Relaxed structures: Fd-3m ZnGa2O4(100) on P63/mmc AgAlO2(10-10)

2 cells of ZnGa2O4(100) on 2 of AgAlO2(10-10), with [011] along [1-210]; the film is strained by +3.9% and −2.5% in the plane and −0.8% along its normal. The learned potential PET-MAD placed the film on the substrate, for up to three pairs of terminations. DFT then relaxed up to 6 Å on each side of the interface, with the rest of the substrate held and the rest of the film rigid, and the same atoms of each slab alone.

The interface (32 Ag, 32 Al, 36 Ga, 136 O and 18 Zn atoms), relaxed in r2SCAN+rVV10:
254
Lattice="5.7384 0 0 0 12.2236 0 0 0 53.76" pbc="T T F"
Ag 0.002 3.053 7.253
Ag 2.872 3.053 7.253
O 2.868 0.948 7.434
O 5.737 0.948 7.434
O 2.867 5.158 7.434
O 5.737 5.158 7.434
Al 1.434 0.211 8.271
Al 4.303 0.211 8.271
Al 1.434 5.895 8.27
Al 4.303 5.895 8.27
O 2.868 7.041 8.972
O 5.737 7.041 8.972
Ag 0.001 9.167 8.974
Ag 2.87 9.167 8.974
O 2.868 11.29 8.974
O 5.737 11.29 8.974
Ag 1.435 3.055 9.85
Ag 4.304 3.055 9.85
O 1.435 0.957 9.959
O 4.304 0.957 9.959
O 1.434 5.152 9.959
O 4.303 5.152 9.959
Al 0 6.134 10.723
Al 2.869 6.134 10.723
Al 0 12.2 10.723
Al 2.869 12.2 10.723
O 1.435 7.079 11.538
O 4.304 7.079 11.538
Ag 1.436 9.167 11.509
Ag 4.305 9.167 11.509
O 1.434 11.254 11.539
O 4.303 11.254 11.539
O 0 0.942 12.38
O 2.869 0.942 12.38
Ag 0.001 3.056 12.356
Ag 2.87 3.056 12.356
O 0 5.169 12.38
O 2.869 5.169 12.38
Al 1.435 0 13.201
Al 4.304 0 13.201
Al 1.435 6.112 13.201
Al 4.304 6.112 13.201
O 0 7.065 14.029
O 2.869 7.065 14.029
Ag 0 9.168 14.029
Ag 2.869 9.168 14.029
O 0 11.27 14.029
O 2.869 11.27 14.029
O 1.435 0.954 14.858
O 4.304 0.954 14.858
Ag 1.435 3.056 14.858
Ag 4.304 3.056 14.858
O 1.435 5.158 14.858
O 4.304 5.158 14.858
Al 0 0 15.686
Al 2.869 0 15.686
Al 0 6.112 15.686
Al 2.869 6.112 15.686
O 1.435 7.065 16.514
O 4.304 7.065 16.514
Ag 1.435 9.168 16.514
Ag 4.304 9.168 16.514
O 1.435 11.27 16.514
O 4.304 11.27 16.514
O 0 0.954 17.342
O 2.869 0.954 17.342
Ag 0 3.056 17.342
Ag 2.869 3.056 17.342
O 0 5.158 17.342
O 2.869 5.158 17.342
Al 1.435 0 18.171
Al 4.304 0 18.171
Al 1.435 6.112 18.171
Al 4.304 6.112 18.171
O 0 7.065 18.999
O 2.869 7.065 18.999
Ag 0 9.168 18.999
Ag 2.869 9.168 18.999
O 0 11.27 18.999
O 2.869 11.27 18.999
O 1.435 0.954 19.827
O 4.304 0.954 19.827
Ag 1.435 3.056 19.827
Ag 4.304 3.056 19.827
O 1.435 5.158 19.827
O 4.304 5.158 19.827
Al 0 0 20.655
Al 2.869 0 20.655
Al 0 6.112 20.655
Al 2.869 6.112 20.655
O 1.429 7.07 21.429
O 4.311 7.077 21.432
Ag 1.435 9.17 21.489
Ag 4.313 9.176 21.494
O 1.448 11.286 21.526
O 4.318 11.288 21.517
O 0.031 1.004 22.293
O 2.894 0.977 22.326
O 2.872 5.183 22.335
O 5.735 5.182 22.337
Ag 0.018 3.098 22.397
Ag 2.876 3.089 22.417
Al 1.444 0.082 23.146
Al 4.368 0.072 23.124
Al 1.421 6.157 23.107
Al 4.32 6.194 23.104
O 2.854 7.233 23.729
O 0.023 7.194 23.834
Ag 0.012 9.301 23.999
Ag 2.85 9.303 23.977
O 0.035 11.425 24.051
O 2.928 11.39 24.082
O 4.375 1.142 24.743
O 1.519 1.129 24.788
O 1.456 5.372 24.884
O 4.27 5.425 24.864
Ag 4.351 3.329 24.967
Al 2.852 6.572 25.403
Al 2.937 0.373 25.45
Al 0.032 6.433 25.61
Al 0.108 0.535 25.695
O 4.29 7.625 25.995
Ag 1.492 3.505 26.091
Ag 4.244 10.107 26.244
O 1.509 7.394 26.264
Ag 1.32 9.443 26.598
O 0.027 1.891 26.882
O 0.428 11.406 26.865
O 3.334 0.189 27.124
O 5.327 5.903 27.398
Ga 4.2 1.746 27.735
O 3.048 3.147 27.808
Ga 4.446 7.508 27.839
O 3.428 9.042 28.031
Zn 0.029 11.135 28.702
Zn 5.682 4.849 28.856
O 4.246 1.44 29.618
Ga 2.744 3.014 29.659
O 4.308 7.293 29.713
Ga 2.783 9.108 29.724
O 1.652 1.421 29.766
O 1.673 7.54 29.79
O 1.609 10.696 29.816
Ga 2.904 0.024 29.866
O 4.117 4.534 29.937
O 1.528 4.583 29.878
O 4.277 10.856 29.866
Ga 2.85 6.084 30.014
Zn 0.063 1.446 30.842
Zn 0.102 7.532 30.924
O 2.854 3.125 31.725
O 2.94 9.268 31.673
Ga 4.364 10.644 31.822
O 2.909 11.989 31.811
O 0.004 3.106 31.947
Ga 1.438 4.466 31.895
Ga 4.3 4.453 31.876
O 2.868 5.858 31.89
O 0.051 9.25 31.928
Ga 1.484 10.637 31.861
O 0.014 5.846 31.97
O 0.054 12 31.962
Zn 2.886 1.473 32.825
Zn 2.894 7.609 32.835
O 1.325 4.491 33.839
O 4.456 4.491 33.84
O 1.325 10.603 33.839
O 4.456 10.603 33.84
Ga 0.021 2.963 33.919
Ga 0.021 6.019 33.918
Ga 0.021 9.075 33.919
Ga 0.021 12.131 33.918
O 1.325 1.435 33.997
O 4.456 1.435 33.997
O 1.325 7.547 33.997
O 4.456 7.547 33.997
Zn 2.89 4.491 35.008
Zn 2.89 10.603 35.008
O 0.021 0.062 35.889
O 0.021 2.808 35.889
O 0.021 6.174 35.889
O 0.021 8.92 35.889
Ga 1.456 1.435 35.982
Ga 4.325 1.434 35.982
Ga 1.456 7.547 35.982
Ga 4.325 7.546 35.982
O 2.89 0.062 36.075
O 2.891 2.809 36.076
O 2.89 6.173 36.075
O 2.891 8.921 36.076
Zn 0.021 4.491 36.955
Zn 0.021 10.603 36.955
O 1.587 1.435 37.967
O 4.194 1.435 37.967
Ga 2.891 2.963 38.045
Ga 2.89 6.019 38.047
O 1.587 7.547 37.967
O 4.194 7.547 37.967
Ga 2.891 9.075 38.045
Ga 2.89 12.131 38.047
O 1.587 4.491 38.125
O 4.194 4.491 38.125
O 1.587 10.603 38.125
O 4.194 10.603 38.125
Zn 0.021 1.435 39.136
Zn 0.021 7.547 39.136
O 2.891 3.118 40.016
O 2.89 5.864 40.016
O 2.891 9.229 40.016
O 2.89 11.976 40.016
Ga 1.456 4.49 40.109
Ga 4.325 4.491 40.11
Ga 1.456 10.602 40.109
Ga 4.325 10.603 40.11
O 0.02 3.117 40.203
O 0.022 5.865 40.203
O 0.02 9.229 40.203
O 0.022 11.977 40.203
Zn 2.808 1.434 41.062
Zn 2.808 7.546 41.062
O 4.452 1.409 42.124
O 1.318 4.494 42.098
O 4.468 4.509 42.103
O 4.452 7.521 42.124
O 1.318 10.606 42.098
O 4.468 10.62 42.103
Ga 0.048 2.948 42.169
Ga 0.053 6.021 42.166
Ga 0.048 9.06 42.169
Ga 0.053 12.133 42.166
O 1.291 1.422 42.291
O 1.291 7.534 42.291
Zn 2.874 4.622 43.252
Zn 2.874 10.733 43.252
Ga 4.17 1.419 43.99
Ga 4.17 7.531 43.99
O 5.637 2.762 44.124
O 5.637 8.874 44.124
O 5.656 0.057 44.23
O 2.898 2.863 44.243
O 5.656 6.169 44.23
O 2.898 8.975 44.243
O 2.83 0.162 44.317
O 2.83 6.274 44.317
Ga 1.373 1.42 44.483
Ga 1.373 7.532 44.483
Zn 5.214 4.471 45.1
Zn 5.214 10.582 45.1
Ga 2.83 3.095 46.184
Ga 2.83 9.207 46.184
O 1.488 1.988 46.298
O 1.488 8.1 46.298
O 4.175 4.094 46.597
O 4.175 10.205 46.597

The strained slab of Fd-3m ZnGa2O4(100) alone (36 Ga, 72 O and 18 Zn atoms), relaxed in r2SCAN+rVV10:
126
Lattice="5.7384 0 0 0 12.2236 0 0 0 33.6" pbc="T T F"
O 5.651 5.916 7.225
O 0.054 12.145 7.253
O 4.36 2.957 7.773
Ga 5.128 1.361 7.891
O 4.848 9.057 7.921
Ga 5.583 7.406 8.112
Zn 5.609 4.454 8.364
Zn 0.16 10.642 8.382
O 1.459 7.388 9.333
O 1.828 1.405 9.442
Ga 3.12 2.915 9.446
Ga 3.419 9.127 9.396
O 1.64 4.364 9.537
O 1.878 10.496 9.465
O 4.165 7.345 9.635
O 4.387 1.253 9.668
Ga 2.781 5.999 9.697
O 4.193 4.564 9.764
O 4.399 10.749 9.779
Ga 2.99 12.142 9.755
Zn 0.318 1.334 10.736
Zn 0.129 7.418 10.82
O 2.984 3.031 11.526
O 3.054 9.153 11.483
Ga 1.523 4.334 11.612
O 2.858 5.789 11.62
Ga 1.607 10.444 11.626
O 0.108 3.014 11.746
Ga 4.365 4.421 11.674
O 0.152 9.137 11.737
Ga 4.45 10.56 11.691
O 2.957 11.887 11.653
O 0.093 5.74 11.773
O 0.201 11.863 11.762
Zn 3.008 1.4 12.638
Zn 3.004 7.501 12.613
O 1.443 4.385 13.639
O 4.574 4.385 13.64
O 1.443 10.497 13.639
O 4.574 10.497 13.64
Ga 0.139 2.858 13.719
Ga 0.139 5.913 13.717
Ga 0.139 8.97 13.719
Ga 0.139 12.025 13.717
O 1.443 1.33 13.797
O 4.574 1.329 13.797
O 1.443 7.441 13.797
O 4.574 7.441 13.797
Zn 3.008 4.385 14.808
Zn 3.008 10.497 14.808
O 0.138 2.703 15.689
O 0.139 6.068 15.688
O 0.138 8.815 15.689
O 0.139 12.18 15.688
Ga 1.574 1.329 15.782
Ga 4.443 1.329 15.782
Ga 1.574 7.441 15.782
Ga 4.443 7.44 15.782
O 3.009 2.703 15.876
O 3.007 6.068 15.875
O 3.009 8.815 15.876
O 3.007 12.179 15.875
Zn 0.139 4.386 16.755
Zn 0.139 10.497 16.755
O 1.704 1.329 17.767
O 4.312 1.329 17.767
Ga 3.008 2.857 17.845
Ga 3.008 5.914 17.846
O 1.704 7.441 17.767
O 4.312 7.441 17.767
Ga 3.008 8.969 17.845
Ga 3.008 12.025 17.846
O 1.704 4.385 17.924
O 4.312 4.386 17.925
O 1.704 10.497 17.924
O 4.312 10.497 17.925
Zn 0.139 1.329 18.936
Zn 0.139 7.441 18.936
O 3.008 3.012 19.816
O 3.008 5.759 19.816
O 3.008 9.124 19.816
O 3.008 11.87 19.816
Ga 1.573 4.385 19.909
Ga 4.443 4.385 19.909
Ga 1.573 10.496 19.909
Ga 4.443 10.497 19.909
O 0.138 3.012 20.003
O 0.14 5.759 20.003
O 0.138 9.123 20.003
O 0.14 11.871 20.003
Zn 2.926 1.328 20.862
Zn 2.926 7.44 20.862
O 4.569 1.304 21.924
O 1.436 4.388 21.898
O 4.586 4.403 21.903
O 4.569 7.415 21.924
O 1.436 10.5 21.898
O 4.586 10.515 21.903
Ga 0.166 2.842 21.968
Ga 0.171 5.916 21.965
Ga 0.166 8.954 21.968
Ga 0.171 12.028 21.965
O 1.409 1.316 22.091
O 1.409 7.428 22.091
Zn 2.992 4.516 23.051
Zn 2.992 10.628 23.051
Ga 4.288 1.313 23.79
Ga 4.288 7.425 23.79
O 0.016 2.657 23.924
O 0.016 8.768 23.924
O 3.016 2.757 24.043
O 0.035 6.063 24.03
O 3.016 8.869 24.043
O 0.035 12.175 24.03
O 2.948 0.056 24.116
O 2.948 6.168 24.116
Ga 1.491 1.315 24.283
Ga 1.491 7.426 24.283
Zn 5.332 4.365 24.9
Zn 5.332 10.477 24.9
Ga 2.948 2.989 25.983
Ga 2.948 9.101 25.983
O 1.606 1.882 26.098
O 1.606 7.994 26.098
O 4.292 3.988 26.397
O 4.292 10.1 26.397

The interface (32 Ag, 32 Al, 36 Ga, 136 O and 18 Zn atoms), relaxed in r2SCAN+rVV10:
254
Lattice="5.7384 0 0 0 12.2236 0 0 0 53.76" pbc="T T F"
Ag 0.002 3.053 7.135
Ag 2.872 3.053 7.135
O 2.868 0.948 7.316
O 5.737 0.948 7.316
O 2.867 5.158 7.316
O 5.737 5.158 7.316
Al 1.434 0.211 8.153
Al 4.303 0.211 8.153
Al 1.434 5.895 8.152
Al 4.303 5.895 8.152
O 2.868 7.041 8.854
O 5.737 7.041 8.854
Ag 0.001 9.167 8.856
Ag 2.87 9.167 8.856
O 2.868 11.29 8.856
O 5.737 11.29 8.856
Ag 1.435 3.055 9.732
Ag 4.304 3.055 9.732
O 1.435 0.957 9.841
O 4.304 0.957 9.841
O 1.434 5.152 9.841
O 4.303 5.152 9.841
Al 0 6.134 10.605
Al 2.869 6.134 10.605
Al 0 12.2 10.605
Al 2.869 12.2 10.605
O 1.435 7.079 11.421
O 4.304 7.079 11.421
Ag 1.436 9.167 11.392
Ag 4.305 9.167 11.392
O 1.434 11.254 11.421
O 4.303 11.254 11.421
Ag 0.001 3.056 12.238
Ag 2.87 3.056 12.238
O 0 0.942 12.262
O 2.869 0.942 12.262
O 0 5.169 12.262
O 2.869 5.169 12.262
Al 1.435 0 13.083
Al 4.304 0 13.083
Al 1.435 6.112 13.083
Al 4.304 6.112 13.083
O 0 7.065 13.911
O 2.869 7.065 13.911
Ag 0 9.168 13.911
Ag 2.869 9.168 13.911
O 0 11.27 13.911
O 2.869 11.27 13.911
O 1.435 0.954 14.74
O 4.304 0.954 14.74
Ag 1.435 3.056 14.74
Ag 4.304 3.056 14.74
O 1.435 5.158 14.74
O 4.304 5.158 14.74
Al 0 0 15.568
Al 2.869 0 15.568
Al 0 6.112 15.568
Al 2.869 6.112 15.568
O 1.435 7.065 16.396
O 4.304 7.065 16.396
Ag 1.435 9.168 16.396
Ag 4.304 9.168 16.396
O 1.435 11.27 16.396
O 4.304 11.27 16.396
O 0 0.954 17.225
O 2.869 0.954 17.225
Ag 0 3.056 17.225
Ag 2.869 3.056 17.225
O 0 5.158 17.225
O 2.869 5.158 17.225
Al 1.435 0 18.053
Al 4.304 0 18.053
Al 1.435 6.112 18.053
Al 4.304 6.112 18.053
O 0 7.065 18.881
O 2.869 7.065 18.881
Ag 0 9.168 18.881
Ag 2.869 9.168 18.881
O 0 11.27 18.881
O 2.869 11.27 18.881
O 1.435 0.954 19.709
O 4.304 0.954 19.709
Ag 1.435 3.056 19.709
Ag 4.304 3.056 19.709
O 1.435 5.158 19.709
O 4.304 5.158 19.709
Al 0 0 20.538
Al 2.869 0 20.538
Al 0 6.112 20.538
Al 2.869 6.112 20.538
O 1.443 7.056 21.369
O 4.311 7.061 21.375
Ag 1.435 9.167 21.389
Ag 4.3 9.169 21.383
O 1.433 11.27 21.356
O 4.291 11.269 21.356
O 2.856 0.946 22.223
O 5.724 0.938 22.223
O 0.009 5.131 22.171
O 2.891 5.138 22.177
Ag 0.011 3.03 22.265
Ag 2.868 3.038 22.264
Al 1.455 6.052 22.982
Al 4.325 6.063 22.984
Al 1.426 12.207 23.036
Al 4.271 12.2 23.027
O 5.717 11.194 23.75
O 0.043 7.008 23.823
O 2.88 7.029 23.842
O 2.84 11.248 23.844
Ag 5.723 9.103 23.892
Ag 2.866 9.152 23.914
O 1.467 5.084 24.623
O 4.34 5.04 24.666
O 1.375 0.854 24.786
O 4.299 0.882 24.775
Ag 4.322 2.954 24.806
Ag 1.458 2.966 24.919
Al 0.022 6.081 25.408
Al 2.939 6.069 25.41
Al 5.679 11.928 25.414
Al 2.855 12.15 25.606
O 4.368 6.879 26.228
O 4.294 11.133 26.224
O 1.314 11.104 26.286
Ag 1.363 8.81 26.381
Ag 4.311 9.008 26.445
O 1.459 6.493 26.569
O 2.665 0.728 27.414
O 2.435 3.829 27.389
Ga 2.048 11.353 28.046
Ga 2.049 5.414 28.107
O 2.754 9.719 28.073
Zn 2.499 2.294 28.519
O 3.236 6.673 28.653
Zn 2.267 8.25 29.081
O 0.815 5.207 29.586
O 0.866 11.403 29.615
O 0.847 2.162 29.878
O 4.011 2.165 29.924
Ga 4.76 6.726 29.886
O 0.552 8.283 29.903
O 4.035 11.42 29.898
Ga 5.262 0.64 29.96
Ga 5.333 3.695 30.025
Ga 5.14 9.895 30.024
O 3.861 8.476 30.22
O 4.068 5.008 30.267
Zn 2.303 5.203 31.022
Zn 2.412 11.319 31.011
O 5.288 0.794 31.891
O 5.197 6.917 31.9
Ga 0.986 2.128 31.988
Ga 3.834 2.174 31.975
O 5.334 3.464 31.964
Ga 0.884 8.245 31.962
O 5.289 9.708 31.959
O 2.403 0.78 32.065
O 2.379 3.507 32.077
O 2.321 6.909 32.065
Ga 3.803 8.319 32.075
O 2.321 9.669 32.096
Zn 5.216 5.225 32.934
Zn 5.233 11.365 32.996
O 1.052 2.158 33.976
O 3.659 2.158 33.975
O 1.052 8.27 33.976
O 3.659 8.27 33.975
Ga 2.356 0.631 34.055
Ga 2.356 3.687 34.053
O 1.052 5.214 34.133
O 3.659 5.215 34.133
Ga 2.356 6.743 34.055
Ga 2.356 9.798 34.053
O 1.052 11.326 34.133
O 3.659 11.326 34.133
Zn 5.225 2.159 35.144
Zn 5.225 8.27 35.144
O 2.355 0.476 36.025
O 2.356 3.841 36.024
O 2.355 6.588 36.025
O 2.356 9.953 36.024
Ga 0.921 5.213 36.118
Ga 3.79 5.214 36.118
Ga 0.921 11.325 36.118
Ga 3.79 11.326 36.118
O 5.225 0.476 36.212
O 5.224 3.841 36.211
O 5.225 6.588 36.212
O 5.224 9.953 36.211
Zn 2.355 2.159 37.091
Zn 2.355 8.27 37.091
O 0.79 5.214 38.103
O 3.921 5.214 38.103
O 0.79 11.326 38.103
O 3.921 11.326 38.103
Ga 5.225 0.631 38.181
Ga 5.225 3.687 38.183
Ga 5.225 6.742 38.181
Ga 5.225 9.799 38.183
O 0.79 2.159 38.261
O 3.921 2.159 38.261
O 0.79 8.27 38.261
O 3.921 8.27 38.261
Zn 2.355 5.214 39.272
Zn 2.355 11.326 39.272
O 5.225 0.785 40.152
Ga 0.921 2.159 40.245
Ga 3.79 2.158 40.245
O 5.224 3.532 40.152
O 5.225 6.897 40.152
Ga 0.921 8.27 40.245
Ga 3.79 8.269 40.245
O 5.224 9.644 40.152
O 2.355 0.785 40.339
O 2.356 3.532 40.339
O 2.355 6.897 40.339
O 2.356 9.644 40.339
Zn 5.236 5.212 41.172
Zn 5.236 11.324 41.172
O 1.048 2.156 42.244
O 3.658 2.162 42.24
O 1.048 8.268 42.244
O 3.658 8.274 42.24
Ga 2.369 0.629 42.298
Ga 2.338 3.673 42.316
O 1.061 5.226 42.336
O 3.657 5.192 42.315
Ga 2.369 6.741 42.298
Ga 2.338 9.785 42.316
O 1.061 11.338 42.336
O 3.657 11.303 42.315
Zn 5.216 2.25 43.42
Zn 5.216 8.361 43.42
Ga 3.841 5.162 44.243
Ga 3.841 11.274 44.243
O 2.397 0.393 44.258
O 2.35 3.87 44.333
Ga 0.902 5.253 44.288
O 2.397 6.505 44.258
O 2.35 9.982 44.333
Ga 0.902 11.364 44.288
O 5.276 3.96 44.443
O 5.276 10.072 44.443
O 5.188 0.47 44.536
O 5.188 6.582 44.536
Zn 2.387 2.096 45.524
Zn 2.387 8.208 45.524
Ga 5.302 1.528 46.299
Ga 5.302 7.64 46.299
O 3.881 2.414 46.571
O 3.881 8.526 46.571
O 1.194 1.157 46.651
O 1.194 7.269 46.651

The strained slab of Fd-3m ZnGa2O4(100) alone (36 Ga, 72 O and 18 Zn atoms), relaxed in r2SCAN+rVV10:
126
Lattice="5.7384 0 0 0 12.2236 0 0 0 33.6" pbc="T T F"
O 2.28 0.494 7.274
O 2.443 3.597 7.35
O 2.51 6.842 7.318
Ga 2.455 5.218 7.886
O 0.857 9.692 7.878
Ga 1.592 11.306 7.917
Zn 2.342 2.049 8.34
Zn 2.18 8.242 8.45
O 0.749 5.18 9.454
O 3.902 5.18 9.478
Ga 5.362 9.76 9.498
O 4.071 11.261 9.485
O 3.96 8.272 9.595
O 3.939 2.122 9.68
O 0.738 2.151 9.667
Ga 5.221 3.69 9.668
Ga 5.179 6.649 9.714
O 0.876 11.498 9.693
Ga 5.189 0.579 9.763
O 0.77 8.066 9.806
Zn 2.304 5.213 10.745
Zn 2.546 11.327 10.747
O 5.256 9.623 11.549
O 5.228 3.532 11.604
O 5.165 6.856 11.64
Ga 3.792 8.293 11.628
O 5.219 0.792 11.672
Ga 0.932 2.143 11.668
Ga 3.792 2.168 11.687
Ga 0.905 8.236 11.708
O 2.382 0.793 11.781
O 2.352 3.529 11.768
O 2.361 6.881 11.784
O 2.372 9.631 11.762
Zn 5.246 11.271 12.65
Zn 5.229 5.194 12.686
Ga 2.368 0.626 13.743
O 1.064 2.154 13.664
O 3.672 2.154 13.663
Ga 2.368 3.682 13.742
Ga 2.368 6.738 13.743
O 1.064 8.266 13.664
O 3.672 8.266 13.663
Ga 2.368 9.794 13.742
O 1.064 5.21 13.821
O 3.672 5.21 13.821
O 1.064 11.322 13.821
O 3.672 11.322 13.821
Zn 5.237 2.154 14.832
Zn 5.237 8.266 14.832
O 2.367 0.471 15.713
O 2.368 3.836 15.712
O 2.367 6.583 15.713
O 2.368 9.948 15.712
Ga 0.933 5.209 15.806
Ga 3.803 5.21 15.806
Ga 0.933 11.321 15.806
Ga 3.803 11.322 15.806
O 5.238 0.472 15.9
O 5.236 3.836 15.899
O 5.238 6.584 15.9
O 5.236 9.948 15.899
Zn 2.368 2.154 16.779
Zn 2.368 8.266 16.779
O 0.802 5.21 17.791
O 3.933 5.21 17.791
O 0.802 11.322 17.791
O 3.933 11.322 17.791
Ga 5.237 0.626 17.869
O 0.803 2.154 17.949
O 3.933 2.154 17.949
Ga 5.237 3.682 17.871
Ga 5.237 6.738 17.869
O 0.803 8.266 17.949
O 3.933 8.266 17.949
Ga 5.237 9.794 17.871
Zn 2.368 5.21 18.96
Zn 2.368 11.322 18.96
O 5.237 0.781 19.84
O 5.237 3.527 19.84
O 5.237 6.892 19.84
O 5.237 9.639 19.84
Ga 0.933 2.154 19.933
Ga 3.802 2.153 19.933
Ga 0.933 8.266 19.933
Ga 3.802 8.265 19.933
O 2.367 0.78 20.027
O 2.369 3.528 20.027
O 2.367 6.892 20.027
O 2.369 9.64 20.027
Zn 5.248 5.208 20.86
Zn 5.248 11.319 20.86
O 1.061 2.152 21.932
O 3.67 2.158 21.928
O 1.061 8.263 21.932
O 3.67 8.27 21.928
Ga 2.382 0.624 21.986
Ga 2.35 3.669 22.004
O 1.073 5.221 22.024
O 3.669 5.187 22.003
Ga 2.382 6.736 21.986
Ga 2.35 9.78 22.004
O 1.073 11.333 22.024
O 3.669 11.299 22.003
Zn 5.228 2.245 23.108
Zn 5.228 8.357 23.108
O 2.409 0.389 23.946
Ga 3.853 5.157 23.931
O 2.409 6.5 23.946
Ga 3.853 11.269 23.931
O 2.362 3.866 24.021
Ga 0.915 5.248 23.976
O 2.362 9.978 24.021
Ga 0.915 11.36 23.976
O 5.288 3.955 24.131
O 5.288 10.067 24.131
O 5.2 0.466 24.224
O 5.2 6.578 24.224
Zn 2.399 2.091 25.212
Zn 2.399 8.203 25.212
Ga 5.314 1.523 25.987
Ga 5.314 7.635 25.987
O 1.207 1.152 26.339
O 3.893 2.41 26.259
O 1.207 7.264 26.339
O 3.893 8.522 26.259
